Relaxed structures from a DFT study of these cases:
- MoCl5 adsorbed on a full inhibitor layer of 2,2,6,6-tetramethyl-3,5-heptanedione (enol) (bound by Hthd → C11H19O2* + ½ H2; 1.3 per nm²) on bare W(110)
- the reaction MoCl5 → MoCl4* + Cl* at a full inhibitor layer of 2,2,6,6-tetramethyl-3,5-heptanedione (enol) (bound by Hthd → C11H19O2* + ½ H2; 1.3 per nm²) on bare W(110)
- the reaction MoCl5 → MoCl4* + Cl* at a full inhibitor layer of 2,2,6,6-tetramethyl-3,5-heptanedione (enol) (bound by Hthd → C11H19O2* + ½ H2; 1.3 per nm²), less one molecule per cell, on bare W(110)

They can include metastable forms and reference structures, such as a clean host or a free molecule. Learned potentials proposed many of the starting structures, and made any amorphous part.

A slab (C11Cl5H19MoO2W84, net moment 0.7 μB), relaxed in r2SCAN+rVV10 with the first 42 atoms held:
122
Lattice="12.9382 0 0 -5.9863 11.47 0 0 0 25" pbc="T T F"
W 3.862 0.273 6
W 11.586 0.819 6
W 6.373 1.365 6
W 1.159 1.912 6
W 8.883 2.458 6
W 3.669 3.004 6
W -1.545 3.55 6
W 6.179 4.096 6
W 0.965 4.643 6
W 8.69 5.189 6
W 3.476 5.735 6
W -1.738 6.281 6
W 5.986 6.827 6
W 0.772 7.374 6
W 8.497 7.92 6
W 3.283 8.466 6
W -1.931 9.012 6
W 5.793 9.558 6
W 0.579 10.104 6
W -4.635 10.651 6
W 3.09 11.197 6
W 0 0 8.235
W 7.724 0.546 8.235
W 2.51 1.092 8.235
W 10.235 1.639 8.235
W 5.021 2.185 8.235
W -0.193 2.731 8.235
W 7.531 3.277 8.235
W 2.317 3.823 8.235
W 10.042 4.37 8.235
W 4.828 4.916 8.235
W -0.386 5.462 8.235
W 7.338 6.008 8.235
W 2.124 6.554 8.235
W -3.09 7.101 8.235
W 4.635 7.647 8.235
W -0.579 8.193 8.235
W 7.145 8.739 8.235
W 1.931 9.285 8.235
W -3.283 9.832 8.235
W 4.441 10.378 8.235
W -0.772 10.924 8.235
W 6.162 4.114 10.443
W 5.988 6.833 10.441
W 3.874 0.27 10.457
W 11.603 0.818 10.45
W 6.37 1.377 10.471
W 1.156 1.915 10.497
W 8.892 2.473 10.463
W 3.656 3.002 10.477
W -1.557 3.543 10.482
W 0.956 4.638 10.487
W 8.683 5.182 10.472
W 3.464 5.735 10.475
W -1.751 6.261 10.492
W 0.776 7.377 10.475
W 8.512 7.936 10.488
W 3.287 8.47 10.471
W -1.922 9.013 10.455
W 5.798 9.556 10.475
W 0.581 10.103 10.48
W -4.627 10.669 10.522
W 3.1 11.191 10.482
W 7.763 0.608 12.619
W 10.291 1.611 12.646
W 7.505 3.338 12.645
W 4.833 4.986 12.575
W -0.386 5.44 12.619
W 7.335 6.031 12.602
W 2.093 6.589 12.643
W -3.108 7.071 12.633
W 4.617 7.689 12.63
W -0.615 8.163 12.607
W 7.086 8.696 12.63
W -0.757 10.897 12.624
W 2.634 1.148 12.745
W 5.025 2.198 12.653
W -0.138 2.729 12.66
W 2.357 3.905 12.686
W 1.894 9.253 12.692
W 4.409 10.364 12.654
W 6.923 11.42 12.683
W 10.018 4.299 12.816
W -3.209 9.839 12.765
O 0.673 1.306 14.101
O 7.577 10.011 14.17
Cl 0.928 10.735 14.564
H 1.486 3.897 14.741
C 1.938 1.214 14.784
Mo 8.648 2.163 14.783
Cl 6.224 2.972 14.835
C -4.043 9.986 14.761
C -3.462 11.34 14.764
Cl 10.503 0.432 14.89
H 3.29 3.704 15.025
H -3.594 7.198 15.1
Cl 10.041 4.132 15.276
H -2.512 11.362 15.285
H 7.617 7.567 15.353
C 2.288 3.605 15.462
C 8.619 7.677 15.78
H -1.807 8.84 15.775
C 2.048 2.181 15.963
C -3.946 9.134 16.032
H -0.096 2.573 16.17
H 4.151 1.72 16.325
H 2.203 4.351 16.256
C -2.506 9.155 16.557
H 8.654 7.113 16.715
H 7.011 9.742 16.715
C 0.727 2.155 16.753
C 3.211 1.793 16.877
H -2.204 10.138 16.921
H 0.45 1.139 17.038
Cl 8.207 1.557 17.023
C -4.901 9.71 17.089
H 3.026 0.843 17.381
H -2.418 8.456 17.391
H -4.603 10.721 17.368
H 3.338 2.558 17.644
H 0.834 2.75 17.662
H 8.055 9.095 17.991

A slab (C11Cl5H19MoO2W84), relaxed in r2SCAN+rVV10 with the first 42 atoms held:
122
Lattice="12.9382 0 0 -5.9863 11.47 0 0 0 25" pbc="T T F"
W 3.862 0.273 6
W 11.586 0.819 6
W 6.373 1.365 6
W 1.159 1.912 6
W 8.883 2.458 6
W 3.669 3.004 6
W -1.545 3.55 6
W 6.179 4.096 6
W 0.965 4.643 6
W 8.69 5.189 6
W 3.476 5.735 6
W -1.738 6.281 6
W 5.986 6.827 6
W 0.772 7.374 6
W 8.497 7.92 6
W 3.283 8.466 6
W -1.931 9.012 6
W 5.793 9.558 6
W 0.579 10.104 6
W -4.635 10.651 6
W 3.09 11.197 6
W 0 0 8.235
W 7.724 0.546 8.235
W 2.51 1.092 8.235
W 10.235 1.639 8.235
W 5.021 2.185 8.235
W -0.193 2.731 8.235
W 7.531 3.277 8.235
W 2.317 3.823 8.235
W 10.042 4.37 8.235
W 4.828 4.916 8.235
W -0.386 5.462 8.235
W 7.338 6.008 8.235
W 2.124 6.554 8.235
W -3.09 7.101 8.235
W 4.635 7.647 8.235
W -0.579 8.193 8.235
W 7.145 8.739 8.235
W 1.931 9.285 8.235
W -3.283 9.832 8.235
W 4.441 10.378 8.235
W -0.772 10.924 8.235
W 5.997 6.811 10.439
W -1.936 9.015 10.44
W 0.558 10.12 10.449
W 3.865 0.269 10.459
W 11.584 0.817 10.479
W 6.375 1.386 10.466
W 1.15 1.915 10.503
W 8.882 2.442 10.478
W 3.67 3.019 10.484
W -1.545 3.552 10.459
W 6.185 4.094 10.469
W 0.965 4.65 10.49
W 8.699 5.184 10.465
W 3.487 5.745 10.483
W -1.736 6.278 10.484
W 0.775 7.389 10.492
W 8.514 7.938 10.476
W 3.288 8.47 10.469
W 5.797 9.547 10.479
W -4.638 10.679 10.512
W 3.076 11.19 10.482
W -0.772 10.929 12.546
W 10.23 1.626 12.602
W 5.045 2.226 12.626
W 7.553 3.283 12.635
W 10.056 4.337 12.631
W -0.422 5.385 12.642
W 7.365 5.99 12.575
W -3.104 7.082 12.637
W -0.622 8.219 12.629
W 7.136 8.667 12.598
W 7.743 0.587 12.707
W 2.637 1.147 12.724
W -0.162 2.726 12.687
W 2.351 3.908 12.655
W 4.82 4.932 12.686
W 2.116 6.658 12.704
W 4.688 7.652 12.672
W 1.876 9.341 12.662
W 4.47 10.358 12.71
W 6.917 11.426 12.722
W -3.245 9.849 12.758
O 7.69 9.985 14.126
O 0.659 1.306 14.177
Cl 0.244 6.717 14.576
Mo 3.105 8.5 14.742
C 1.98 1.231 14.764
H 2.691 3.984 14.752
C -3.963 9.995 14.779
C -3.416 11.356 14.773
Cl 4.727 6.472 14.918
Cl 1.514 10.637 14.854
H -3.028 7.34 14.976
H 0.903 3.77 15.136
H 8.112 7.329 15.15
Cl 4.719 10.262 15.18
H -2.452 11.396 15.265
H 4.365 2.299 15.539
C 1.923 3.634 15.496
C -3.886 7.602 15.634
C 2.221 2.201 15.919
C -3.84 9.084 16.004
H -1.664 9.277 15.99
H 2.074 4.335 16.322
C 3.68 2.137 16.38
H 9.163 6.978 16.525
H 6.983 9.068 16.522
C -2.498 9.355 16.694
H 0.248 1.8 16.763
H 3.927 1.187 16.853
Cl 2.312 7.944 16.885
C 7.934 9.362 16.967
C 1.29 1.838 17.088
H 3.86 2.926 17.112
H -2.473 10.341 17.162
H -5.064 10.421 17.218
H 1.561 0.868 17.504
H -2.341 8.615 17.48
H 1.376 2.581 17.883
H 8.071 8.798 17.892

A slab (C11Cl5H19MoO2W84), relaxed in r2SCAN+rVV10 with the first 42 atoms held:
122
Lattice="12.9382 0 0 -5.9863 11.47 0 0 0 25" pbc="T T F"
W 3.862 0.273 6
W 11.586 0.819 6
W 6.373 1.365 6
W 1.159 1.912 6
W 8.883 2.458 6
W 3.669 3.004 6
W -1.545 3.55 6
W 6.179 4.096 6
W 0.965 4.643 6
W 8.69 5.189 6
W 3.476 5.735 6
W -1.738 6.281 6
W 5.986 6.827 6
W 0.772 7.374 6
W 8.497 7.92 6
W 3.283 8.466 6
W -1.931 9.012 6
W 5.793 9.558 6
W 0.579 10.104 6
W -4.635 10.651 6
W 3.09 11.197 6
W 0 0 8.235
W 7.724 0.546 8.235
W 2.51 1.092 8.235
W 10.235 1.639 8.235
W 5.021 2.185 8.235
W -0.193 2.731 8.235
W 7.531 3.277 8.235
W 2.317 3.823 8.235
W 10.042 4.37 8.235
W 4.828 4.916 8.235
W -0.386 5.462 8.235
W 7.338 6.008 8.235
W 2.124 6.554 8.235
W -3.09 7.101 8.235
W 4.635 7.647 8.235
W -0.579 8.193 8.235
W 7.145 8.739 8.235
W 1.931 9.285 8.235
W -3.283 9.832 8.235
W 4.441 10.378 8.235
W -0.772 10.924 8.235
W 3.874 0.255 10.445
W 6.159 4.125 10.431
W -1.916 9.005 10.443
W 11.6 0.82 10.484
W 6.375 1.386 10.46
W 1.147 1.904 10.506
W 8.889 2.458 10.469
W 3.662 2.999 10.473
W -1.547 3.542 10.493
W 0.959 4.638 10.487
W 8.686 5.184 10.472
W 3.468 5.746 10.473
W -1.742 6.265 10.494
W 5.988 6.837 10.458
W 0.774 7.368 10.463
W 8.515 7.927 10.486
W 3.277 8.482 10.458
W 5.8 9.565 10.487
W 0.588 10.12 10.469
W -4.627 10.665 10.518
W 3.101 11.209 10.484
W 5.025 2.19 12.61
W 7.487 3.311 12.624
W 4.822 4.889 12.613
W 7.36 6.056 12.634
W 2.102 6.571 12.62
W -3.101 7.1 12.637
W -0.585 8.198 12.602
W 7.135 8.735 12.621
W 1.914 9.269 12.625
W 4.385 10.299 12.636
W -0.752 10.926 12.574
W 7.707 0.551 12.739
W 2.624 1.117 12.713
W 10.223 1.633 12.71
W -0.169 2.749 12.692
W 2.377 3.911 12.666
W 10.06 4.253 12.73
W -0.343 5.521 12.672
W 4.663 7.68 12.657
W -3.197 9.839 12.737
W 12.897 0.006 12.783
O 0.779 1.329 14.2
O 7.63 9.975 14.195
Cl 11.07 0.049 14.642
Mo 8.632 2.666 14.628
Cl 5.57 6.189 14.588
H 3.027 3.849 14.709
Cl -1.148 4.375 14.678
C -3.975 9.949 14.749
C 2.084 1.184 14.777
C -3.374 11.291 14.751
H -2.962 7.33 14.968
H 1.219 3.775 15.066
H 8.176 7.254 15.138
Cl 7.744 0.5 15.238
H -2.4 11.284 15.223
C 2.221 3.589 15.446
H 4.556 2.074 15.499
C -3.835 7.562 15.621
C 2.413 2.15 15.909
C -3.838 9.045 15.985
H -1.668 9.273 16.023
H 2.389 4.304 16.255
C 3.869 1.989 16.352
Cl 8.748 4.011 16.519
H 9.23 6.934 16.506
H 6.974 9.007 16.466
C -2.52 9.343 16.707
H 4.056 1.035 16.847
H 0.423 1.954 16.78
C 7.916 9.307 16.928
C 1.468 1.876 17.09
H 4.123 2.782 17.057
H -2.523 10.332 17.168
H -5.095 10.366 17.181
H 1.638 0.875 17.491
H -2.372 8.608 17.5
H 1.644 2.596 17.891
H 8.041 8.74 17.853
